Relaxed crystal structures

La2Cd3O2Br8 (P-3m1), relaxed in r2SCAN+D4:
{"group": "P-3m1", "cell": {"a": 4.047, "c": 29.12}, "sites": [["O", "2d", "1/3", "2/3", 0.0305], ["La", "2d", "2/3", "1/3", 0.0524], ["Br", "2c", 0, 0, 0.1209], ["Br", "2d", "1/3", "2/3", 0.2313], ["Cd", "2c", 0, 0, 0.2842], ["Br", "2d", "2/3", "1/3", 0.337], ["Br", "2d", "1/3", "2/3", 0.4472], ["Cd", "1b", 0, 0, 0.5]]}

CdXe2Br2 (P-3m1), relaxed in r2SCAN+rVV10:
{"group": "P-3m1", "cell": {"a": 4.063, "c": 13.383}, "sites": [["Cd", "1a", 0, 0, 0], ["Br", "2d", "1/3", "2/3", 0.1141], ["Xe", "2d", "2/3", "1/3", 0.3657]]}
